Relaxed structures from a DFT study of an ordered monolayer of the sulfonic acid C12H26O3S (R-SO3H → RSO3* + ½ H2, R = dodecyl) on bare W(110)

They can include metastable forms, forms that only their symmetry keeps from distorting, and reference structures, such as a clean host or a free molecule. Many lattices were held, and may come from another functional. Learned potentials proposed many of the starting structures, and made any amorphous part.

A slab (12 C, 25 H, 3 O, 1 S and 12 W atoms), relaxed in rev-vdW-DF2 with the first 6 atoms held:
53
Lattice="0.9126 5.1624 0 -3.6504 2.5812 0 0 0 42" pbc="T T F"
W -1.825 1.291 1
W -2.738 3.872 1
W 0 3.872 1
W 0 0 3.235
W -0.913 2.581 3.235
W -1.825 5.162 3.235
W -2.738 3.871 5.49
W 0.001 3.873 5.48
W -0.913 6.451 5.479
W -3.647 2.589 7.698
W -0.905 2.574 7.669
W -1.834 5.155 7.695
O -1 2.651 9.931
O -3.457 2.818 9.921
O -1.993 4.906 9.895
S -2.173 3.478 10.294
C -2.226 3.55 12.076
H -0.987 5.304 12.173
H -3.191 4.035 12.301
H -2.276 2.503 12.421
H -0.105 3.802 12.449
C -1.054 4.323 12.676
C -1.232 4.508 14.186
H -0.956 1.147 14.305
H -2.209 4.997 14.376
H -1.291 3.52 14.684
H 0.851 4.836 14.699
C -0.127 5.34 14.836
C -0.368 5.603 16.323
H -0.083 2.241 16.426
H -1.348 6.104 16.449
H -2.864 3.353 16.878
H -0.456 4.637 16.859
C -0.19 1.286 16.98
C -0.457 1.587 18.454
H -2.898 5.961 18.549
H -1.432 2.106 18.552
H -0.571 0.635 19.01
H -2.043 4.491 19.028
C -3.017 5.014 19.112
C 0.351 2.75 20.581
H -0.62 3.277 20.66
H -2.08 7.118 20.68
H 0.222 1.804 21.142
H -1.24 5.645 21.171
C -2.211 6.173 21.246
C -2.501 6.499 22.712
H -2.179 3.134 22.822
H 0.178 4.444 22.781
H -2.629 5.558 23.277
H -1.352 1.656 23.354
C -2.321 2.183 23.363
H -2.561 2.424 24.41

A slab (12 C, 25 H, 3 O, 1 S and 12 W atoms), relaxed in rev-vdW-DF2 with the first 6 atoms held:
53
Lattice="0.9126 5.1624 0 -3.6504 2.5812 0 0 0 42" pbc="T T F"
W -1.825 1.291 1
W -2.738 3.872 1
W 0 3.872 1
W 0 0 3.235
W -0.913 2.581 3.235
W -1.825 5.162 3.235
W -1.823 1.291 5.479
W -2.738 3.87 5.48
W 0.002 3.872 5.491
W -0.908 2.593 7.696
W -1.815 5.158 7.668
W 0.907 5.157 7.699
O -0.721 2.826 9.9
O 0.758 4.903 9.922
O -1.914 5.224 9.927
S 0.566 3.472 10.294
C 0.495 3.496 12.076
H -0.733 1.735 12.192
H -0.288 4.237 12.311
H -2.666 3.997 12.425
H -2.185 6.481 12.411
C 0.178 2.13 12.676
C -0.019 2.225 14.191
H -0.406 5.665 14.329
H -0.799 2.981 14.408
H -3.272 2.729 14.676
H -2.745 5.186 14.67
C -0.419 0.901 14.84
C -0.708 1.027 16.336
H -1.502 1.784 16.489
H -1.093 4.462 16.452
H 0.187 1.426 16.853
H 0.589 4.125 16.873
C -0.218 4.876 16.992
C -0.566 5.022 18.474
H -1.854 3.285 18.579
H -1.374 5.771 18.586
H -0.179 2.968 19.043
H 0.305 5.44 19.017
C -0.995 3.712 19.135
C -1.376 3.873 20.606
H -2.654 2.128 20.714
H -2.194 4.616 20.693
H -0.984 1.827 21.198
H -0.521 4.307 21.161
C -1.805 2.567 21.275
C -2.203 2.734 22.743
H -3.025 3.47 22.814
H -2.561 6.125 22.863
H -1.357 3.173 23.303
H -0.889 5.851 23.393
C -1.714 6.583 23.4
H -2.02 6.732 24.447

A slab (12 C, 25 H, 3 O, 1 S and 12 W atoms), relaxed in rev-vdW-DF2 with the first 6 atoms held:
53
Lattice="0.9126 5.1624 0 -3.6504 2.5812 0 0 0 42" pbc="T T F"
W -1.825 1.291 1
W -2.738 3.872 1
W 0 3.872 1
W 0 0 3.235
W -0.913 2.581 3.235
W -1.825 5.162 3.235
W -1.826 1.292 5.49
W -2.738 3.874 5.479
W -0.001 3.872 5.479
W -0.009 0.008 7.67
W -0.918 2.573 7.693
W -1.819 5.17 7.697
O -1.103 2.335 9.893
O -3.552 2.518 9.939
O -1.668 5.42 9.901
S -2.381 1.685 10.301
C -1.395 6.777 12.1
H -0.179 1.936 12.213
H -1.391 5.701 12.335
H -1.132 3.396 12.48
H -2.347 7.204 12.455
C -1.093 2.313 12.706
C -1.03 2.069 14.215
H -1.04 0.976 14.403
H -2.536 4.882 14.379
H -1.945 2.463 14.701
H 0.203 3.771 14.753
C 0.202 2.67 14.888
C 0.287 2.335 16.377
H -3.377 3.815 16.5
H -1.215 5.132 16.534
H -0.621 2.705 16.892
H -2.119 6.585 16.976
C -2.122 5.48 17.067
C -2.023 5.089 18.54
H -2.032 3.983 18.623
H 0.125 5.301 18.69
H -2.928 5.436 19.076
H -1.69 1.578 19.177
C -0.779 5.634 19.238
C -0.671 5.205 20.7
H -0.672 4.098 20.756
H -3.085 2.838 20.855
H -1.575 5.533 21.247
C -0.34 0.581 21.405
H -0.34 1.688 21.354
H 0.697 4.199 22.911
C 0.684 5.304 22.865
H -1.718 2.972 23.043
H -0.224 5.618 23.411
C -2.64 3.281 23.563
H -2.655 4.383 23.575
H -2.57 2.938 24.606

A slab (24 C, 50 H, 6 O, 2 S and 28 W atoms), relaxed in rev-vdW-DF2 with the first 14 atoms held:
110
Lattice="-9.1259 2.5812 0 -0.9126 -5.1624 0 0 0 42" pbc="T T F"
W -2.738 -3.872 1
W -9.126 -1.291 1
W -6.388 -1.291 1
W -3.65 -1.291 1
W -0.913 -1.291 1
W -7.301 1.291 1
W -4.563 1.291 1
W -7.301 -2.581 3.235
W -4.563 -2.581 3.235
W -1.825 -2.581 3.235
W -8.213 0 3.235
W -5.476 0 3.235
W -2.738 0 3.235
W 0 0 3.235
W -5.474 -3.871 5.496
W -2.746 -3.861 5.486
W -9.125 -1.289 5.482
W -6.391 -1.291 5.488
W -3.651 -1.292 5.487
W -0.913 -1.293 5.481
W -7.291 1.28 5.49
W 0.001 -0.002 7.596
W -7.329 -2.577 7.699
W -4.585 -2.565 7.694
W -1.823 -2.603 7.711
W -8.215 0.019 7.713
W -5.451 -0.009 7.69
W -2.709 -0.002 7.691
O -7.519 -2.808 9.944
O -5.551 0.107 9.903
O -2.552 0.214 9.885
O -1.988 -2.909 9.965
O -4.46 -2.677 9.979
O -8.029 0.282 9.96
S -3.296 -3.529 10.326
S -6.727 0.916 10.321
H -1.278 -0.38 11.826
H -5.958 -1.138 12.027
C -3.275 -3.696 12.107
C -6.655 0.903 12.101
H -4.298 -4.033 12.35
H -5.74 1.471 12.334
H -3.119 -2.688 12.526
H -7.523 1.484 12.453
C -2.235 -4.725 12.568
H -1.234 -4.258 12.587
H -7.614 -0.964 12.629
C -6.605 -0.514 12.671
H -0.631 -2.007 13.554
H -2.707 -0.569 13.881
C -1.68 -0.155 13.934
H -5.388 -2.562 14.037
C -6.065 -0.514 14.103
H -5.055 -0.057 14.105
C -0.726 -1.266 14.374
H -8.837 1.735 14.524
H -2.624 -4.525 14.707
C -5.977 -1.911 14.713
H -6.688 0.135 14.747
H -6.989 -2.36 14.763
H -9.215 -1.224 15.251
H -2.188 -2.401 15.491
C -1.176 -1.978 15.65
H -4.614 -3.966 16
C -5.34 -1.93 16.101
H -4.338 -1.461 16.05
C -9.351 -0.509 16.088
H -8.349 -0.078 16.282
H -1.283 -1.241 16.469
C -5.212 -3.336 16.688
H -5.3 1.354 16.734
H -5.932 -1.294 16.788
H -7.778 2.093 16.911
H -1.687 -4.291 17.142
C -0.689 -3.849 17.33
C -8.84 -2.366 17.755
H -3.585 -2.867 18.037
H -7.848 -1.916 17.95
H -2.886 -0.215 17.985
C -4.577 -3.357 18.077
H -0.827 -3.138 18.168
H -7.223 0.23 18.588
H -4.505 -0.096 18.683
C -3.515 0.4 18.66
H -5.186 -2.739 18.765
H -0.237 -1.026 18.793
C -8.377 2.018 18.99
C -7.384 0.94 19.424
H -6.399 1.406 19.62
H -9.45 -2.44 19.829
H -2.835 -4.273 20.041
H -2.145 -1.632 20.005
C -2.912 0.394 20.064
H -6.618 -1.604 20.286
H -8.812 -0.306 20.46
H -4.454 -4.146 20.732
H -3.762 -1.493 20.699
C -2.77 -1.002 20.669
C -7.833 0.167 20.664
C -6.826 -0.894 21.104
H -5.866 -0.432 21.393
H -8.008 0.879 21.492
H -7.191 -1.473 21.967
H -1.154 -0.551 22.032
H -1.503 -3.073 22.087
C -2.167 -0.994 22.074
C -2.101 -2.383 22.705
H -2.763 -0.323 22.72
H -3.109 -2.818 22.802
H -1.649 -2.355 23.708

A slab (24 C, 50 H, 6 O, 2 S and 28 W atoms), relaxed in rev-vdW-DF2 with the first 14 atoms held:
110
Lattice="4.563 10.3248 0 -3.6504 2.5812 0 0 0 42" pbc="T T F"
W -1.825 1.291 1
W -2.738 3.872 1
W 0 3.872 1
W -0.913 6.453 1
W 1.825 6.453 1
W 0.913 9.034 1
W 3.65 9.034 1
W 0 0 3.235
W -0.913 2.581 3.235
W -1.825 5.162 3.235
W 0.913 5.162 3.235
W 0 7.744 3.235
W 2.738 7.744 3.235
W 1.825 10.325 3.235
W -2.739 3.871 5.502
W 0.001 3.873 5.491
W -0.913 6.45 5.482
W 1.827 6.451 5.5
W 0.916 9.039 5.487
W 3.649 9.037 5.452
W 2.737 11.613 5.493
W 1.827 10.327 7.61
W -0.903 2.576 7.684
W -1.834 5.154 7.705
W 0.919 5.175 7.707
W 0.009 7.736 7.667
W 2.748 7.763 7.714
W 4.547 10.313 7.723
O -0.995 2.65 9.916
O -1.984 4.903 9.929
O 2.609 7.476 9.912
O -0.056 7.799 9.864
O -3.446 2.819 9.951
O 1.147 5.405 10.004
S -2.159 3.475 10.319
S 2.45 6.046 10.313
H 1.131 8.918 11.811
C -2.147 3.477 12.104
C 2.649 6.104 12.085
H 0.277 10.425 12.139
H -0.003 3.721 12.175
H 0.571 1.398 12.413
H -2.211 2.412 12.386
H -0.905 5.219 12.367
H -1.039 7.635 12.419
C 0.33 9.361 12.431
H 1.775 6.638 12.493
C -0.898 4.154 12.66
H 2.819 9.428 13.606
C 0.685 9.228 13.912
H 2 10.944 13.997
C -0.795 4.016 14.182
H 1.349 4.238 14.206
H 0.711 8.156 14.194
C 2.033 9.866 14.252
H -0.799 2.943 14.458
H 0.467 5.748 14.457
H -0.108 9.682 14.537
H -1.688 4.458 14.667
C 0.472 4.673 14.725
H 0.915 12.442 15.446
C 2.421 9.702 15.721
H -0.794 1.069 15.823
H 2.432 8.624 15.978
H -0.825 7.316 16.112
C 3.776 10.315 16.077
C 0.678 4.534 16.232
H 1.976 6.253 16.423
H 1.637 10.151 16.361
H 0.677 3.461 16.508
C 1.988 5.176 16.689
H -0.174 4.988 16.775
H -1.923 2.552 17.309
C 4.141 10.146 17.552
H -2.719 4.087 17.678
H 0.489 11.649 17.807
C -2.72 3.007 17.93
H 0.777 7.812 17.982
C -1.37 7.612 18.181
H 3.349 10.601 18.179
H -0.062 9.329 18.325
H -1.358 6.537 18.449
C -0.041 8.252 18.587
H 1.456 5.479 18.769
H -0.228 3.01 19.209
C -2.38 2.833 19.41
H -1.049 4.533 19.569
H -2.373 1.753 19.658
C -1.042 3.452 19.816
H 2.432 8.319 19.85
H -3.189 3.275 20.023
C 0.289 8.099 20.071
H 1.584 9.825 20.216
H 0.315 7.022 20.33
C 1.616 8.745 20.466
H -0.528 8.535 20.677
H 1.444 3.519 21.128
C -0.72 3.278 21.301
H -0.692 2.198 21.541
H 0.577 5.017 21.532
C 0.602 3.929 21.709
H 0.463 11.451 21.73
H -1.545 3.699 21.905
C 1.96 8.58 21.947
H 2.012 7.502 22.189
H 3.22 10.347 22.152
C 3.274 9.26 22.329
H 1.136 8.989 22.56
H 0.821 3.771 22.777
H 3.518 9.107 23.392

A slab (24 C, 50 H, 6 O, 2 S and 28 W atoms), relaxed in rev-vdW-DF2 with the first 14 atoms held:
110
Lattice="0 7.7436 0 -6.3882 2.5812 0 0 0 42" pbc="T T F"
W -1.825 1.291 1
W -5.476 3.872 1
W -2.738 3.872 1
W 0 3.872 1
W -3.65 6.453 1
W -0.913 6.453 1
W -4.563 9.034 1
W 0 0 3.235
W -3.65 2.581 3.235
W -0.913 2.581 3.235
W -4.563 5.162 3.235
W -1.825 5.162 3.235
W -5.476 7.744 3.235
W -2.738 7.744 3.235
W -1.826 1.29 5.494
W -5.475 3.866 5.51
W -2.738 3.875 5.486
W -6.378 6.443 5.472
W -3.66 6.461 5.477
W -0.911 6.451 5.484
W -4.561 9.042 5.505
W -1.825 5.164 7.616
W -0.005 0.034 7.717
W -3.649 2.549 7.718
W -0.937 2.63 7.685
W -4.548 5.137 7.697
W -2.706 7.697 7.688
W -5.486 7.763 7.674
O -5.303 7.925 9.821
O -0.801 2.689 9.947
O -4.732 4.941 9.914
O -3.775 2.192 9.977
O -6.322 2.974 9.977
O -2.848 7.664 9.98
S -6.054 4.394 10.337
S -4.02 8.507 10.322
H -6.287 9.255 11.919
H -6.241 7.509 11.976
C -5.954 4.46 12.131
C -4.293 8.432 12.099
H -5.468 5.426 12.345
H -1.586 2.546 12.373
H -5.257 3.653 12.416
H -3.78 7.517 12.44
C -5.789 8.41 12.424
H -1.382 0.795 12.528
H -3.78 1.562 12.527
C -0.929 1.765 12.799
H -1.704 6.595 13.653
H -1.589 4.84 13.775
C -6.077 8.446 13.922
C -1.19 5.782 14.202
C -0.878 1.914 14.326
H -2.897 2.661 14.443
H -5.56 7.607 14.433
H -5.665 9.37 14.371
H -0.387 2.869 14.594
H -2.762 8.653 14.633
H -0.256 1.112 14.768
C -2.287 1.867 14.922
H -3.568 6.576 15.398
H -3.436 4.82 15.563
C -1.543 5.867 15.684
C -3.043 5.777 15.96
H -1.15 6.815 16.102
H -1.02 5.059 16.234
C -2.398 2.021 16.439
H -4.436 2.733 16.362
H -4.29 8.727 16.538
H -1.954 2.983 16.759
H -1.81 1.229 16.943
C -3.861 1.943 16.887
H -5.408 6.621 17.199
H -5.289 4.864 17.365
C -3.383 5.894 17.445
C -4.878 5.818 17.751
H -2.979 6.849 17.837
H -2.855 5.096 18.003
H -6.134 2.792 18.199
C -4.103 2.075 18.389
H -6.002 8.782 18.357
C -5.59 9.736 18.741
H -3.686 3.032 18.755
H -3.551 9.021 18.925
H -0.818 4.097 19.058
H -0.701 2.34 19.221
C -5.178 5.942 19.245
C -0.276 3.292 19.594
H -4.757 6.894 19.621
H -4.64 5.141 19.789
H -1.532 7.998 20.01
H -1.411 6.241 20.138
C -5.895 9.848 20.235
C -1.003 7.185 20.547
H -5.488 3.056 20.628
H -5.363 9.044 20.781
H -2.588 4.159 20.946
H -2.472 2.396 21.127
C -0.543 3.416 21.095
C -2.028 3.352 21.448
H -0.112 4.366 21.463
H -6.387 5.194 21.627
H -3.365 8.033 21.833
H -3.263 6.263 21.962
C -1.329 7.273 22.039
C -2.828 7.207 22.329
H -0.913 0.469 22.448
H -2.196 3.453 22.532
H -0.81 6.456 22.573
H -3.036 7.275 23.408

A slab (12 C, 25 H, 3 O, 1 S and 16 W atoms), relaxed in rev-vdW-DF2 with the first 8 atoms held:
57
Lattice="-5.4756 0 0 -0.9126 -5.1624 0 0 0 42" pbc="T T F"
W -5.476 -3.872 1
W -2.738 -3.872 1
W -3.65 -1.291 1
W -0.913 -1.291 1
W -4.563 -2.581 3.235
W -1.825 -2.581 3.235
W -2.738 0 3.235
W 0 0 3.235
W -5.466 -3.88 5.491
W -2.738 -3.876 5.494
W -3.66 -1.279 5.484
W -0.915 -1.295 5.485
W -1.836 -2.572 7.602
W -0.912 -5.14 7.719
W -4.577 -2.579 7.697
W -2.701 -0.03 7.712
O -6.229 -4.829 9.926
O -4.723 -2.808 9.897
O -3.762 -5.083 10.031
S -4.928 -4.222 10.341
H -0.774 -2.274 11.703
C -5.081 -4.044 12.111
H -1.725 -3.645 12.29
H -4.116 -3.624 12.439
C -0.774 -3.103 12.433
H -5.197 -5.056 12.531
H -1.629 -0.664 13.263
C -0.682 -2.513 13.841
H -5.147 -2.082 13.985
H -2.738 -1.833 13.99
C -1.716 -1.412 14.076
H -0.787 -3.304 14.608
H -3.345 -3.996 14.835
C -1.558 -0.722 15.43
H -0.524 -0.333 15.518
H -4.492 -5.119 15.58
C -3.453 -4.736 15.653
H -1.669 -1.465 16.242
H -4.156 -2.15 16.417
C -3.263 -4.035 16.997
H -2.227 -3.647 17.06
H -5.282 -3.279 17.178
C -4.245 -2.89 17.236
H -3.354 -4.776 17.814
H -4.928 -0.298 18.005
C -4.045 -2.188 18.579
H -3.008 -1.802 18.638
H -0.586 -1.425 18.756
C -5.024 -1.041 18.82
H -4.136 -2.927 19.398
H -1.17 -3.607 19.594
H -4.704 -5.129 20.23
C -4.828 -0.346 20.167
H -2.289 -4.731 20.394
C -1.25 -4.362 20.394
H -4.929 -1.09 20.978
H -1.075 -3.854 21.355

A slab (12 C, 25 H, 3 O, 1 S and 16 W atoms), relaxed in rev-vdW-DF2 with the first 8 atoms held:
57
Lattice="5.4756 0 0 -1.8252 5.1624 0 0 0 42" pbc="T T F"
W 0.913 1.291 1
W 3.65 1.291 1
W 0 3.872 1
W 2.738 3.872 1
W 0 0 3.235
W 2.738 0 3.235
W -0.913 2.581 3.235
W 1.825 2.581 3.235
W 0.924 1.281 5.471
W 3.649 1.29 5.5
W 0 3.874 5.501
W 2.727 3.878 5.491
W -0.891 2.568 7.597
W 2.703 0.021 7.725
W 1.836 2.59 7.708
W 3.644 5.151 7.713
O 2.051 2.822 9.914
O 3.479 4.895 9.939
O 1.009 5.07 10.005
S 2.197 4.246 10.341
H 3.973 2.762 11.696
C 2.319 4.098 12.116
H 1.469 3.458 12.402
C 3.668 3.467 12.491
H -1.037 4.257 12.514
H 2.174 5.103 12.543
H -0.068 1.583 13.363
H 2.884 1.882 13.729
C 3.615 2.71 13.819
C -0.496 2.144 14.218
H 0.204 2.981 14.409
H 3.235 3.366 14.627
H 1.252 0.121 14.983
H 4.231 0.398 15.255
C 4.93 1.235 15.447
C 0.823 0.677 15.842
H 1.52 1.516 16.035
H 4.501 1.794 16.301
H 0.757 3.813 16.62
H 3.734 4.084 16.876
C -1.047 4.926 17.067
C 0.322 4.375 17.471
H 2.84 0.056 17.66
H 0.344 0.322 17.921
H 2.076 2.356 18.264
H -0.423 2.631 18.513
C 0.273 3.471 18.703
C 1.637 2.917 19.113
H 2.332 3.756 19.312
H -0.163 4.034 19.551
H 3.404 0.89 19.899
H 0.881 1.174 20.147
C 1.582 2.007 20.342
C 2.951 1.452 20.734
H 3.647 2.264 21
H 1.153 2.57 21.192
H 2.884 0.77 21.598

A slab (12 C, 25 H, 3 O, 1 S and 16 W atoms), relaxed in rev-vdW-DF2 with the first 8 atoms held:
57
Lattice="-5.4756 0 0 -0.9126 -5.1624 0 0 0 42" pbc="T T F"
W -5.476 -3.872 1
W -2.738 -3.872 1
W -3.65 -1.291 1
W -0.913 -1.291 1
W -4.563 -2.581 3.235
W -1.825 -2.581 3.235
W -2.738 0 3.235
W 0 0 3.235
W -5.477 -3.872 5.473
W -2.738 -3.873 5.493
W -3.663 -1.283 5.493
W -0.899 -1.298 5.491
W -1.829 -2.582 7.605
W -2.727 -0.002 7.606
W -0.923 -5.159 7.768
W -4.556 -2.587 7.763
O -4.563 -2.445 9.898
O -5.397 -0.118 9.888
H -1.709 -2.324 10.566
S -5.081 -1.317 10.76
C -1.154 -1.894 11.425
O -4.183 -0.97 11.833
H -1.696 -0.996 11.76
H -2.809 -3.955 12.189
H -5.771 -3.733 12.196
C -0.943 -2.911 12.547
C -2.285 -3.466 13.035
H -2.941 -2.631 13.341
H -5.89 -2.419 13.384
H -3.095 -0.303 13.817
H -0.564 -0.124 13.9
C -2.138 -4.45 14.197
C -3.488 -4.99 14.668
H -4.133 -4.141 14.972
H -1.622 -3.947 15.04
H -4.321 -1.862 15.355
H -1.816 -1.661 15.536
C -2.483 -0.824 15.821
C -3.848 -1.377 16.232
H -4.516 -0.537 16.504
H -2.002 -0.343 16.696
H -5.629 -3.398 16.903
H -3.123 -3.214 17.117
C -3.789 -2.373 17.388
C -5.163 -2.912 17.784
H -5.827 -2.067 18.044
H -3.317 -1.89 18.267
H -1.511 -4.89 18.453
H -4.483 -4.762 18.683
C -5.13 -3.904 18.946
C -1.043 -4.412 19.335
H -1.688 -3.549 19.585
H -4.656 -3.426 19.825
H -4.948 -1.102 20.279
C -0.11 -0.232 20.503
H -1.119 -0.607 20.737
H -6.099 -4.918 21.413
